Relaxed surfaces of MgIrO4 (P21/c)

Miller indices refer to the conventional cell with roughly a = 5.6 Å, b = 4.6 Å, c = 5.5 Å, beta = 112.5°. A slab's termination, or an adsorbate's site, needn't be the most stable one. Unless it was free, the lattice is the bulk crystal's, which may come from another functional.

A (11-1) slab (12 Ir, 12 Mg and 48 O atoms), relaxed in r2SCAN:
72
Lattice="7.1388 0 0 -2.1419 11.1623 0 0 0 23.4525" pbc="T T F"
O 4.978 2.786 7.129
O 0.338 8.367 7.129
O 5.906 5.367 7.265
O 1.266 10.948 7.265
O 6.018 0.23 8.122
O 1.378 5.811 8.123
O 2.379 2.336 8.165
O 4.877 7.918 8.165
Mg 4.195 1.291 8.401
O 0.098 3.245 8.403
Ir 5.441 4.011 8.361
O 3.648 4.853 8.405
Mg -0.445 6.872 8.401
O 2.596 8.826 8.404
Ir 0.8 9.593 8.361
O -0.992 10.434 8.405
Mg 0.634 1.258 8.508
Mg 3.133 6.839 8.508
Ir 1.873 4.076 8.621
Ir 4.371 9.657 8.621
O 4.873 2.798 9.703
O 0.233 8.38 9.703
O 6.005 5.401 9.773
O 1.365 10.982 9.773
O 1.774 4.139 10.428
O 4.273 9.721 10.428
O 0.457 1.228 10.481
O 2.955 6.809 10.481
O 2.927 1.674 11.62
O 5.426 7.255 11.62
O 5.276 0.657 11.733
Mg 1.16 2.677 11.726
Mg 4.729 2.677 11.726
O 4.182 4.696 11.719
Ir 2.409 5.467 11.726
Ir 5.978 5.467 11.726
O 0.636 6.238 11.733
Mg 0.089 8.258 11.726
Mg 3.658 8.258 11.726
O -0.458 10.277 11.72
Ir 1.338 11.048 11.726
Ir 4.908 11.048 11.726
O -0.608 3.679 11.832
O 1.891 9.26 11.832
O 0.545 1.214 13.024
O 1.863 4.125 12.972
O 3.044 6.795 13.024
O 4.361 9.707 12.972
O 4.586 2.554 13.75
O 5.952 5.533 13.679
O -0.055 8.136 13.75
O 1.312 11.114 13.679
Ir 0.447 1.277 14.831
Ir 2.945 6.858 14.831
Mg 1.685 4.095 14.945
Mg 4.184 9.676 14.945
O 5.811 0.5 15.047
O 2.222 2.108 15.049
O 1.17 6.081 15.047
O 4.72 7.689 15.049
Ir 4.018 1.342 15.091
Mg 5.263 4.062 15.051
Ir -0.623 6.923 15.091
Mg 0.623 9.644 15.051
O -0.059 3.017 15.287
O 3.441 5.123 15.33
O 2.439 8.598 15.287
O -1.2 10.704 15.33
O 6.051 5.567 16.188
O 1.41 11.149 16.188
O 4.48 2.568 16.323
O -0.16 8.149 16.323

A (11-1) slab with H added as an adsorbate (1 H, 12 Ir, 12 Mg and 48 O atoms, net moment 0.6 μB), relaxed in r2SCAN with the first 44 atoms held:
73
Lattice="7.1388 0 0 -2.1419 11.1623 0 0 0 23.4525" pbc="T T F"
O 4.978 2.786 5.879
O 0.338 8.367 5.879
O 5.906 5.367 6.015
O 1.266 10.948 6.015
O 6.018 0.23 6.872
O 2.379 2.336 6.915
O 1.378 5.811 6.873
O 4.877 7.918 6.915
Ir 5.441 4.011 7.111
Ir 0.8 9.593 7.111
Mg 4.195 1.291 7.151
O 0.098 3.245 7.153
O 3.648 4.853 7.155
Mg -0.445 6.872 7.151
O 2.596 8.826 7.154
O -0.992 10.434 7.155
Mg 0.634 1.258 7.258
Mg 3.133 6.839 7.258
Ir 1.873 4.076 7.371
Ir 4.371 9.657 7.371
O 4.873 2.798 8.453
O 6.005 5.401 8.523
O 0.233 8.38 8.453
O 1.365 10.982 8.523
O 0.457 1.228 9.231
O 1.774 4.139 9.178
O 2.955 6.809 9.231
O 4.273 9.721 9.178
O 2.927 1.674 10.37
O 5.426 7.255 10.37
O 5.276 0.657 10.483
Mg 1.16 2.677 10.476
Mg 4.729 2.677 10.476
O 4.182 4.696 10.469
Ir 2.409 5.467 10.476
Ir 5.978 5.467 10.476
O 0.636 6.238 10.483
Mg 0.089 8.258 10.476
Mg 3.658 8.258 10.476
O -0.458 10.277 10.47
Ir 1.338 11.048 10.476
Ir 4.908 11.048 10.476
O -0.608 3.679 10.582
O 1.891 9.26 10.582
O 1.867 4.121 11.72
O 4.364 9.702 11.723
O 0.555 1.208 11.775
O 3.067 6.786 11.777
O 1.307 11.113 12.434
O 4.581 2.595 12.509
O 5.924 5.545 12.463
O -0.069 8.245 12.497
Ir 0.439 1.273 13.581
Ir 2.93 6.863 13.581
Mg 1.666 4.095 13.687
O 1.133 6.094 13.676
Ir -0.607 6.957 13.734
Mg 4.174 9.675 13.695
O 5.797 0.5 13.773
Ir 4.009 1.347 13.827
O 2.218 2.11 13.789
Mg 5.233 4.068 13.841
O 4.72 7.675 13.795
Mg 0.625 9.676 13.857
O -0.068 3.004 14.041
O 2.434 8.594 14.074
O -1.216 10.71 14.117
O 3.375 5.153 14.185
O 3.554 0.008 14.966
O 6.08 5.484 15.023
O 4.473 2.574 15.076
O -0.159 8.089 15.072
H 5.792 5.823 15.874

A (11-1) slab with H added as an adsorbate (1 H, 12 Ir, 12 Mg and 48 O atoms, net moment 0.6 μB), relaxed in r2SCAN with the first 44 atoms held:
73
Lattice="7.1388 0 0 -2.1419 11.1623 0 0 0 23.4525" pbc="T T F"
O 4.978 2.786 5.879
O 0.338 8.367 5.879
O 5.906 5.367 6.015
O 1.266 10.948 6.015
O 6.018 0.23 6.872
O 2.379 2.336 6.915
O 1.378 5.811 6.873
O 4.877 7.918 6.915
Ir 5.441 4.011 7.111
Ir 0.8 9.593 7.111
Mg 4.195 1.291 7.151
O 0.098 3.245 7.153
O 3.648 4.853 7.155
Mg -0.445 6.872 7.151
O 2.596 8.826 7.154
O -0.992 10.434 7.155
Mg 0.634 1.258 7.258
Mg 3.133 6.839 7.258
Ir 1.873 4.076 7.371
Ir 4.371 9.657 7.371
O 4.873 2.798 8.453
O 6.005 5.401 8.523
O 0.233 8.38 8.453
O 1.365 10.982 8.523
O 0.457 1.228 9.231
O 1.774 4.139 9.178
O 2.955 6.809 9.231
O 4.273 9.721 9.178
O 2.927 1.674 10.37
O 5.426 7.255 10.37
O 5.276 0.657 10.483
Mg 1.16 2.677 10.476
Mg 4.729 2.677 10.476
O 4.182 4.696 10.469
Ir 2.409 5.467 10.476
Ir 5.978 5.467 10.476
O 0.636 6.238 10.483
Mg 0.089 8.258 10.476
Mg 3.658 8.258 10.476
O -0.458 10.277 10.47
Ir 1.338 11.048 10.476
Ir 4.908 11.048 10.476
O -0.608 3.679 10.582
O 1.891 9.26 10.582
O 1.862 4.128 11.728
O 4.367 9.704 11.723
O 0.55 1.215 11.773
O 3.055 6.79 11.771
O 5.935 5.484 12.445
O 1.316 11.105 12.432
O 4.598 2.589 12.515
O -0.032 8.172 12.54
Ir 0.451 1.288 13.579
Ir 2.953 6.855 13.58
Mg 1.703 4.091 13.7
Ir -0.647 6.847 13.73
O 4.75 7.661 13.712
Mg 4.219 9.672 13.695
O 5.813 0.499 13.772
Ir 4.023 1.334 13.828
O 2.234 2.108 13.787
O 1.156 6.083 13.769
Mg 5.255 4.04 13.872
Mg 0.661 9.641 13.855
O -0.044 3.02 14.074
O 2.496 8.586 14.107
O -1.189 10.738 14.106
O 3.43 5.145 14.153
O 6.06 5.61 14.985
O 1.429 11.153 14.962
O 4.482 2.555 15.085
O -0.195 8.237 15.094
H 0.047 7.838 15.934

A (11-1) slab with O2H added as an adsorbate (1 H, 12 Ir, 12 Mg and 50 O atoms), relaxed in r2SCAN with the first 44 atoms held:
75
Lattice="7.1388 0 0 -2.1419 11.1623 0 0 0 23.4525" pbc="T T F"
O 4.978 2.786 5.879
O 0.338 8.367 5.879
O 5.906 5.367 6.015
O 1.266 10.948 6.015
O 6.018 0.23 6.872
O 2.379 2.336 6.915
O 1.378 5.811 6.873
O 4.877 7.918 6.915
Ir 5.441 4.011 7.111
Ir 0.8 9.593 7.111
Mg 4.195 1.291 7.151
O 0.098 3.245 7.153
O 3.648 4.853 7.155
Mg -0.445 6.872 7.151
O 2.596 8.826 7.154
O -0.992 10.434 7.155
Mg 0.634 1.258 7.258
Mg 3.133 6.839 7.258
Ir 1.873 4.076 7.371
Ir 4.371 9.657 7.371
O 4.873 2.798 8.453
O 6.005 5.401 8.523
O 0.233 8.38 8.453
O 1.365 10.982 8.523
O 0.457 1.228 9.231
O 1.774 4.139 9.178
O 2.955 6.809 9.231
O 4.273 9.721 9.178
O 2.927 1.674 10.37
O 5.426 7.255 10.37
O 5.276 0.657 10.483
Mg 1.16 2.677 10.476
Mg 4.729 2.677 10.476
O 4.182 4.696 10.469
Ir 2.409 5.467 10.476
Ir 5.978 5.467 10.476
O 0.636 6.238 10.483
Mg 0.089 8.258 10.476
Mg 3.658 8.258 10.476
O -0.458 10.277 10.47
Ir 1.338 11.048 10.476
Ir 4.908 11.048 10.476
O -0.608 3.679 10.582
O 1.891 9.26 10.582
O 1.857 4.108 11.692
O 4.376 9.706 11.702
O 0.538 1.213 11.771
O 2.976 6.751 11.852
O 5.945 5.541 12.428
O 1.285 11.137 12.423
O 4.576 2.511 12.475
O -0.146 8.083 12.491
Ir 0.436 1.269 13.579
Mg 1.621 4.084 13.622
Mg 5.294 4.017 13.675
Ir 2.897 6.917 13.75
Mg 4.153 9.695 13.652
O 5.798 0.504 13.811
Ir 4.004 1.342 13.845
O 2.206 2.105 13.799
O 1.143 6.073 13.842
O 2.377 8.739 13.771
Mg 0.596 9.683 13.753
Ir -0.641 6.946 13.879
O 4.685 7.741 13.856
O -0.079 3.025 13.991
O -1.213 10.681 14.042
O 3.43 4.911 14.075
O 5.938 5.577 14.886
O 1.385 11.155 14.937
O 4.479 2.575 15.058
H 3.475 4.88 15.052
O -0.112 8.138 15.085
O 2.867 6.946 15.761
O 2.699 5.871 16.41

A (11-1) slab with O2H added as an adsorbate (1 H, 12 Ir, 12 Mg and 50 O atoms, net moment 0.7 μB), relaxed in r2SCAN with the first 44 atoms held:
75
Lattice="7.1388 0 0 -2.1419 11.1623 0 0 0 23.4525" pbc="T T F"
O 4.978 2.786 5.879
O 0.338 8.367 5.879
O 5.906 5.367 6.015
O 1.266 10.948 6.015
O 6.018 0.23 6.872
O 2.379 2.336 6.915
O 1.378 5.811 6.873
O 4.877 7.918 6.915
Ir 5.441 4.011 7.111
Ir 0.8 9.593 7.111
Mg 4.195 1.291 7.151
O 0.098 3.245 7.153
O 3.648 4.853 7.155
Mg -0.445 6.872 7.151
O 2.596 8.826 7.154
O -0.992 10.434 7.155
Mg 0.634 1.258 7.258
Mg 3.133 6.839 7.258
Ir 1.873 4.076 7.371
Ir 4.371 9.657 7.371
O 4.873 2.798 8.453
O 6.005 5.401 8.523
O 0.233 8.38 8.453
O 1.365 10.982 8.523
O 0.457 1.228 9.231
O 1.774 4.139 9.178
O 2.955 6.809 9.231
O 4.273 9.721 9.178
O 2.927 1.674 10.37
O 5.426 7.255 10.37
O 5.276 0.657 10.483
Mg 1.16 2.677 10.476
Mg 4.729 2.677 10.476
O 4.182 4.696 10.469
Ir 2.409 5.467 10.476
Ir 5.978 5.467 10.476
O 0.636 6.238 10.483
Mg 0.089 8.258 10.476
Mg 3.658 8.258 10.476
O -0.458 10.277 10.47
Ir 1.338 11.048 10.476
Ir 4.908 11.048 10.476
O -0.608 3.679 10.582
O 1.891 9.26 10.582
O 1.865 4.123 11.721
O 4.365 9.702 11.723
O 0.55 1.21 11.775
O 3.059 6.789 11.778
O 1.306 11.113 12.433
O 4.57 2.58 12.5
O 5.935 5.542 12.466
O -0.057 8.239 12.485
Ir 0.436 1.278 13.581
Ir 2.939 6.858 13.586
Mg 1.673 4.093 13.692
O 1.139 6.094 13.706
Ir -0.602 6.961 13.738
Mg 4.182 9.673 13.696
O 5.797 0.498 13.775
Ir 4.007 1.339 13.831
O 2.214 2.108 13.795
Mg 5.215 4.05 13.811
O 4.729 7.668 13.779
Mg 0.629 9.67 13.853
O -0.074 3.016 14.023
O 3.397 5.136 14.146
O 2.445 8.595 14.062
O -1.212 10.714 14.106
O 3.55 0.002 14.966
O -1.043 5.481 15.025
O 4.476 2.567 15.069
O -0.158 8.132 15.068
O 5.385 5.986 16.179
H -0.545 7.317 16.65
O -0.794 6.46 17.073

A (11-1) slab with N added as an adsorbate (12 Ir, 12 Mg, 1 N and 48 O atoms, net moment 2.8 μB), relaxed in RPBE with the first 46 atoms held:
73
Lattice="7.2701 0 0 -2.1972 11.3861 0 0 0 23.6498" pbc="T T F"
O 5.011 2.876 5.893
O 0.277 8.57 5.893
O 5.948 5.488 6.044
O 1.214 11.181 6.044
O 6.076 0.252 6.912
O 1.342 5.945 6.912
O 2.352 2.409 6.974
O 4.888 8.102 6.974
Ir 5.474 4.116 7.149
Ir 0.741 9.809 7.149
Mg 4.218 1.34 7.165
O 0.03 3.348 7.183
O 3.652 4.962 7.176
Mg -0.515 7.033 7.165
O 2.566 9.041 7.183
O -1.081 10.655 7.176
Mg 0.58 1.303 7.321
Mg 3.116 6.996 7.321
Ir 1.843 4.181 7.396
Ir 4.38 9.874 7.396
O 4.908 2.887 8.499
O 0.174 8.58 8.499
O 6.047 5.522 8.599
O 1.314 11.215 8.599
O 1.746 4.262 9.239
O 4.282 9.955 9.239
O 0.396 1.276 9.321
O 2.932 6.969 9.321
O 2.915 1.706 10.471
O 5.451 7.399 10.471
O 5.307 0.682 10.584
Mg 1.104 2.747 10.575
Mg 4.739 2.747 10.575
O 4.172 4.812 10.566
Ir 2.372 5.594 10.575
Ir 6.007 5.594 10.575
O 0.573 6.375 10.584
Mg 0.005 8.44 10.575
Mg 3.641 8.44 10.575
O -0.562 10.506 10.566
Ir 1.274 11.287 10.575
Ir 4.909 11.287 10.575
O -0.707 3.788 10.679
O 1.83 9.481 10.679
O 1.813 4.218 11.828
O 4.349 9.911 11.828
O 0.34 1.116 11.856
O 2.997 6.926 11.908
O 5.959 5.669 12.545
O -0.167 8.267 12.637
O 1.278 11.364 12.569
O 4.467 2.56 12.686
Mg 1.585 4.147 13.798
Ir 2.899 7 13.756
Mg 4.198 9.927 13.817
Mg 0.463 9.88 13.924
Mg 5.317 4.133 13.952
O 1.09 6.215 13.98
Ir -0.73 7.071 14.006
O 4.713 7.844 13.964
Ir 4.015 1.377 14.089
O 2.121 2.136 14.122
O -0.159 3.13 14.079
O 2.382 8.766 14.147
O 5.884 0.547 14.153
O 3.407 5.235 14.203
O -1.32 10.88 14.192
Ir 0.369 1.333 14.634
O 6.04 5.705 15.098
O 1.303 11.368 15.111
O 4.5 2.599 15.32
O -0.248 8.299 15.253
N 0.371 1.372 16.287

A (11-1) slab with N added as an adsorbate (12 Ir, 12 Mg, 1 N and 48 O atoms, net moment 0.1 μB), relaxed in RPBE with the first 46 atoms held:
73
Lattice="7.2701 0 0 -2.1972 11.3861 0 0 0 23.6498" pbc="T T F"
O 5.011 2.876 5.893
O 0.277 8.57 5.893
O 5.948 5.488 6.044
O 1.214 11.181 6.044
O 6.076 0.252 6.912
O 1.342 5.945 6.912
O 2.352 2.409 6.974
O 4.888 8.102 6.974
Ir 5.474 4.116 7.149
Ir 0.741 9.809 7.149
Mg 4.218 1.34 7.165
O 0.03 3.348 7.183
O 3.652 4.962 7.176
Mg -0.515 7.033 7.165
O 2.566 9.041 7.183
O -1.081 10.655 7.176
Mg 0.58 1.303 7.321
Mg 3.116 6.996 7.321
Ir 1.843 4.181 7.396
Ir 4.38 9.874 7.396
O 4.908 2.887 8.499
O 0.174 8.58 8.499
O 6.047 5.522 8.599
O 1.314 11.215 8.599
O 1.746 4.262 9.239
O 4.282 9.955 9.239
O 0.396 1.276 9.321
O 2.932 6.969 9.321
O 2.915 1.706 10.471
O 5.451 7.399 10.471
O 5.307 0.682 10.584
Mg 1.104 2.747 10.575
Mg 4.739 2.747 10.575
O 4.172 4.812 10.566
Ir 2.372 5.594 10.575
Ir 6.007 5.594 10.575
O 0.573 6.375 10.584
Mg 0.005 8.44 10.575
Mg 3.641 8.44 10.575
O -0.562 10.506 10.566
Ir 1.274 11.287 10.575
Ir 4.909 11.287 10.575
O -0.707 3.788 10.679
O 1.83 9.481 10.679
O 1.813 4.218 11.828
O 4.349 9.911 11.828
O 0.383 1.217 11.93
O 3 6.921 11.91
O 5.971 5.664 12.535
O -0.14 8.217 12.643
O 1.25 11.353 12.564
O 4.495 2.525 12.67
Mg 1.603 4.234 13.793
Ir 2.936 6.973 13.755
Mg 4.328 9.714 13.789
Ir 0.422 1.306 13.9
O -0.119 3.205 13.854
Mg 5.296 4.091 13.926
Mg 0.555 9.781 13.939
Ir 3.882 1.34 14.044
O 1.132 6.217 14.003
Ir -0.686 7.016 14.018
O 4.753 7.755 13.992
O -1.246 10.792 13.981
O 2.119 2.182 14.121
O 3.429 5.189 14.198
O 2.458 8.776 14.15
O 5.816 0.434 14.322
O 6.113 5.624 15.088
O 1.168 11.372 15.144
O 4.539 2.54 15.272
O -0.242 8.265 15.261
N 6.523 1.012 15.35

A (11-1) slab with N added as an adsorbate (12 Ir, 12 Mg, 1 N and 48 O atoms, net moment 0.8 μB), relaxed in RPBE with the first 46 atoms held:
73
Lattice="7.2701 0 0 -2.1972 11.3861 0 0 0 23.6498" pbc="T T F"
O 5.011 2.876 5.893
O 0.277 8.57 5.893
O 5.948 5.488 6.044
O 1.214 11.181 6.044
O 6.076 0.252 6.912
O 1.342 5.945 6.912
O 2.352 2.409 6.974
O 4.888 8.102 6.974
Ir 5.474 4.116 7.149
Ir 0.741 9.809 7.149
Mg 4.218 1.34 7.165
O 0.03 3.348 7.183
O 3.652 4.962 7.176
Mg -0.515 7.033 7.165
O 2.566 9.041 7.183
O -1.081 10.655 7.176
Mg 0.58 1.303 7.321
Mg 3.116 6.996 7.321
Ir 1.843 4.181 7.396
Ir 4.38 9.874 7.396
O 4.908 2.887 8.499
O 0.174 8.58 8.499
O 6.047 5.522 8.599
O 1.314 11.215 8.599
O 1.746 4.262 9.239
O 4.282 9.955 9.239
O 0.396 1.276 9.321
O 2.932 6.969 9.321
O 2.915 1.706 10.471
O 5.451 7.399 10.471
O 5.307 0.682 10.584
Mg 1.104 2.747 10.575
Mg 4.739 2.747 10.575
O 4.172 4.812 10.566
Ir 2.372 5.594 10.575
Ir 6.007 5.594 10.575
O 0.573 6.375 10.584
Mg 0.005 8.44 10.575
Mg 3.641 8.44 10.575
O -0.562 10.506 10.566
Ir 1.274 11.287 10.575
Ir 4.909 11.287 10.575
O -0.707 3.788 10.679
O 1.83 9.481 10.679
O 1.813 4.218 11.828
O 4.349 9.911 11.828
O 0.466 1.218 11.934
O 2.985 6.925 11.919
O 5.986 5.674 12.549
O -0.171 8.31 12.64
O 1.228 11.324 12.589
O 4.582 2.703 12.681
Ir 0.368 1.296 13.787
Mg 1.63 4.177 13.826
Ir 2.907 7.004 13.766
Mg 4.217 9.854 13.825
Ir 4.002 1.314 13.877
Mg 5.295 4.245 13.852
Mg 0.51 9.753 13.908
O 5.798 0.508 13.963
O 2.207 2.093 13.982
O 1.101 6.219 13.983
Ir -0.719 7.055 14.006
O 4.719 7.821 13.982
O 3.41 5.204 14.223
O 2.407 8.817 14.168
O -0.149 3.054 14.272
O -1.293 10.937 14.328
O 6.075 5.673 15.12
O -0.252 8.316 15.252
O 3.626 0.251 15.728
O 4.372 2.229 15.772
N 4 1.223 16.489

A (11-1) slab (12 Ir, 12 Mg and 48 O atoms), relaxed in RPBE with the first 46 atoms held:
72
Lattice="7.2701 0 0 -2.1972 11.3861 0 0 0 23.6498" pbc="T T F"
O 5.011 2.876 5.893
O 0.277 8.57 5.893
O 5.948 5.488 6.044
O 1.214 11.181 6.044
O 6.076 0.252 6.912
O 1.342 5.945 6.912
O 2.352 2.409 6.974
O 4.888 8.102 6.974
Ir 5.474 4.116 7.149
Ir 0.741 9.809 7.149
Mg 4.218 1.34 7.165
O 0.03 3.348 7.183
O 3.652 4.962 7.176
Mg -0.515 7.033 7.165
O 2.566 9.041 7.183
O -1.081 10.655 7.176
Mg 0.58 1.303 7.321
Mg 3.116 6.996 7.321
Ir 1.843 4.181 7.396
Ir 4.38 9.874 7.396
O 4.908 2.887 8.499
O 0.174 8.58 8.499
O 6.047 5.522 8.599
O 1.314 11.215 8.599
O 1.746 4.262 9.239
O 4.282 9.955 9.239
O 0.396 1.276 9.321
O 2.932 6.969 9.321
O 2.915 1.706 10.471
O 5.451 7.399 10.471
O 5.307 0.682 10.584
Mg 1.104 2.747 10.575
Mg 4.739 2.747 10.575
O 4.172 4.812 10.566
Ir 2.372 5.594 10.575
Ir 6.007 5.594 10.575
O 0.573 6.375 10.584
Mg 0.005 8.44 10.575
Mg 3.641 8.44 10.575
O -0.562 10.506 10.566
Ir 1.274 11.287 10.575
Ir 4.909 11.287 10.575
O -0.707 3.788 10.679
O 1.83 9.481 10.679
O 1.813 4.218 11.828
O 4.349 9.911 11.828
O 0.463 1.231 11.911
O 3 6.924 11.911
O 5.964 5.668 12.552
O 1.23 11.36 12.551
O 4.565 2.611 12.652
O -0.17 8.303 12.651
Ir 0.362 1.312 13.754
Mg 1.627 4.189 13.829
Ir 2.899 7.005 13.754
Mg 4.163 9.883 13.829
O 5.823 0.531 13.968
Ir 4.001 1.378 14.001
O 2.176 2.145 13.966
Mg 5.255 4.152 13.991
O 1.089 6.224 13.968
Ir -0.732 7.07 14
O 4.712 7.838 13.966
Mg 0.523 9.843 13.989
O -0.146 3.083 14.179
O 3.399 5.241 14.239
O 2.39 8.777 14.177
O -1.335 10.935 14.242
O 3.529 0.005 15.105
O 6.064 5.699 15.107
O 4.465 2.616 15.258
O -0.268 8.31 15.256

A (11-1) slab with H added as an adsorbate (1 H, 12 Ir, 12 Mg and 48 O atoms, net moment 0.2 μB), relaxed in RPBE with the first 46 atoms held:
73
Lattice="7.2701 0 0 -2.1972 11.3861 0 0 0 23.6498" pbc="T T F"
O 5.011 2.876 5.893
O 0.277 8.57 5.893
O 5.948 5.488 6.044
O 1.214 11.181 6.044
O 6.076 0.252 6.912
O 1.342 5.945 6.912
O 2.352 2.409 6.974
O 4.888 8.102 6.974
Ir 5.474 4.116 7.149
Ir 0.741 9.809 7.149
Mg 4.218 1.34 7.165
O 0.03 3.348 7.183
O 3.652 4.962 7.176
Mg -0.515 7.033 7.165
O 2.566 9.041 7.183
O -1.081 10.655 7.176
Mg 0.58 1.303 7.321
Mg 3.116 6.996 7.321
Ir 1.843 4.181 7.396
Ir 4.38 9.874 7.396
O 4.908 2.887 8.499
O 0.174 8.58 8.499
O 6.047 5.522 8.599
O 1.314 11.215 8.599
O 1.746 4.262 9.239
O 4.282 9.955 9.239
O 0.396 1.276 9.321
O 2.932 6.969 9.321
O 2.915 1.706 10.471
O 5.451 7.399 10.471
O 5.307 0.682 10.584
Mg 1.104 2.747 10.575
Mg 4.739 2.747 10.575
O 4.172 4.812 10.566
Ir 2.372 5.594 10.575
Ir 6.007 5.594 10.575
O 0.573 6.375 10.584
Mg 0.005 8.44 10.575
Mg 3.641 8.44 10.575
O -0.562 10.506 10.566
Ir 1.274 11.287 10.575
Ir 4.909 11.287 10.575
O -0.707 3.788 10.679
O 1.83 9.481 10.679
O 1.813 4.218 11.828
O 4.349 9.911 11.828
O 0.469 1.23 11.908
O 3.001 6.927 11.911
O 5.978 5.66 12.557
O 1.221 11.306 12.567
O 4.593 2.626 12.691
O -0.151 8.312 12.662
Ir 0.376 1.307 13.75
Mg 1.653 4.186 13.833
Ir 2.91 7.012 13.754
Mg 4.182 9.88 13.831
Ir 3.973 1.307 13.903
O 2.202 2.124 13.901
O 5.825 0.529 13.955
Mg 5.286 4.142 14.039
O 1.1 6.223 13.967
Ir -0.721 7.063 13.996
O 4.728 7.838 13.958
Mg 0.533 9.826 14.044
O 3.414 5.259 14.244
O 2.41 8.78 14.207
O -0.092 3.068 14.254
O -1.332 10.947 14.293
O 6.081 5.697 15.124
O 3.545 0.04 15.152
O 4.419 2.714 15.316
O -0.262 8.299 15.269
H 4.872 2.288 16.06

A (11-1) slab with H added as an adsorbate (1 H, 12 Ir, 12 Mg and 48 O atoms, net moment 0.4 μB), relaxed in RPBE with the first 46 atoms held:
73
Lattice="7.2701 0 0 -2.1972 11.3861 0 0 0 23.6498" pbc="T T F"
O 5.011 2.876 5.893
O 0.277 8.57 5.893
O 5.948 5.488 6.044
O 1.214 11.181 6.044
O 6.076 0.252 6.912
O 1.342 5.945 6.912
O 2.352 2.409 6.974
O 4.888 8.102 6.974
Ir 5.474 4.116 7.149
Ir 0.741 9.809 7.149
Mg 4.218 1.34 7.165
O 0.03 3.348 7.183
O 3.652 4.962 7.176
Mg -0.515 7.033 7.165
O 2.566 9.041 7.183
O -1.081 10.655 7.176
Mg 0.58 1.303 7.321
Mg 3.116 6.996 7.321
Ir 1.843 4.181 7.396
Ir 4.38 9.874 7.396
O 4.908 2.887 8.499
O 0.174 8.58 8.499
O 6.047 5.522 8.599
O 1.314 11.215 8.599
O 1.746 4.262 9.239
O 4.282 9.955 9.239
O 0.396 1.276 9.321
O 2.932 6.969 9.321
O 2.915 1.706 10.471
O 5.451 7.399 10.471
O 5.307 0.682 10.584
Mg 1.104 2.747 10.575
Mg 4.739 2.747 10.575
O 4.172 4.812 10.566
Ir 2.372 5.594 10.575
Ir 6.007 5.594 10.575
O 0.573 6.375 10.584
Mg 0.005 8.44 10.575
Mg 3.641 8.44 10.575
O -0.562 10.506 10.566
Ir 1.274 11.287 10.575
Ir 4.909 11.287 10.575
O -0.707 3.788 10.679
O 1.83 9.481 10.679
O 1.813 4.218 11.828
O 4.349 9.911 11.828
O 0.484 1.221 11.913
O 3.005 6.918 11.914
O 4.566 2.714 12.641
O 5.97 5.668 12.554
O 1.226 11.371 12.591
O -0.164 8.319 12.663
Ir 0.356 1.311 13.752
Mg 1.633 4.178 13.83
Ir 2.899 6.996 13.755
Mg 4.153 9.875 13.824
O 5.796 0.539 13.866
Ir 4.028 1.395 13.901
O 2.186 2.119 13.951
Mg 5.259 4.163 14.02
O 1.087 6.216 13.962
Ir -0.731 7.068 13.997
O 4.715 7.833 13.964
Mg 0.511 9.85 14.035
O -0.135 3.072 14.224
O 2.391 8.762 14.178
O 3.394 5.239 14.272
O -1.386 10.949 14.327
O 6.07 5.702 15.122
O 1.375 11.282 15.228
O 4.474 2.548 15.254
O -0.269 8.304 15.267
H 3.189 0.263 16.04

A (11-1) slab with O added as an adsorbate (12 Ir, 12 Mg and 49 O atoms, net moment 0.5 μB), relaxed in RPBE with the first 46 atoms held:
73
Lattice="7.2701 0 0 -2.1972 11.3861 0 0 0 23.6498" pbc="T T F"
O 5.011 2.876 5.893
O 0.277 8.57 5.893
O 5.948 5.488 6.044
O 1.214 11.181 6.044
O 6.076 0.252 6.912
O 1.342 5.945 6.912
O 2.352 2.409 6.974
O 4.888 8.102 6.974
Ir 5.474 4.116 7.149
Ir 0.741 9.809 7.149
Mg 4.218 1.34 7.165
O 0.03 3.348 7.183
O 3.652 4.962 7.176
Mg -0.515 7.033 7.165
O 2.566 9.041 7.183
O -1.081 10.655 7.176
Mg 0.58 1.303 7.321
Mg 3.116 6.996 7.321
Ir 1.843 4.181 7.396
Ir 4.38 9.874 7.396
O 4.908 2.887 8.499
O 0.174 8.58 8.499
O 6.047 5.522 8.599
O 1.314 11.215 8.599
O 1.746 4.262 9.239
O 4.282 9.955 9.239
O 0.396 1.276 9.321
O 2.932 6.969 9.321
O 2.915 1.706 10.471
O 5.451 7.399 10.471
O 5.307 0.682 10.584
Mg 1.104 2.747 10.575
Mg 4.739 2.747 10.575
O 4.172 4.812 10.566
Ir 2.372 5.594 10.575
Ir 6.007 5.594 10.575
O 0.573 6.375 10.584
Mg 0.005 8.44 10.575
Mg 3.641 8.44 10.575
O -0.562 10.506 10.566
Ir 1.274 11.287 10.575
Ir 4.909 11.287 10.575
O -0.707 3.788 10.679
O 1.83 9.481 10.679
O 1.813 4.218 11.828
O 4.349 9.911 11.828
O 2.989 6.923 11.91
O 0.338 1.195 11.986
O 5.953 5.67 12.536
O 1.26 11.348 12.54
O 4.492 2.558 12.626
O -0.161 8.214 12.639
Mg 1.603 4.155 13.787
Ir 2.899 6.975 13.757
Mg 4.178 9.844 13.803
O -0.163 3.127 13.862
Mg 5.283 4.114 13.887
Mg 0.506 9.82 13.929
O 5.822 0.47 13.994
Ir 4.008 1.336 13.997
O 2.151 2.119 13.966
O 1.099 6.199 14.005
Ir -0.728 7.042 14.017
O 4.709 7.803 13.983
O -1.306 10.797 14.005
Ir 0.361 1.276 14.105
O 2.381 8.757 14.146
O 3.407 5.198 14.187
O 6.069 5.644 15.072
O 1.255 11.379 15.087
O 4.532 2.565 15.225
O -0.275 8.282 15.26
O 0.327 1.318 15.838
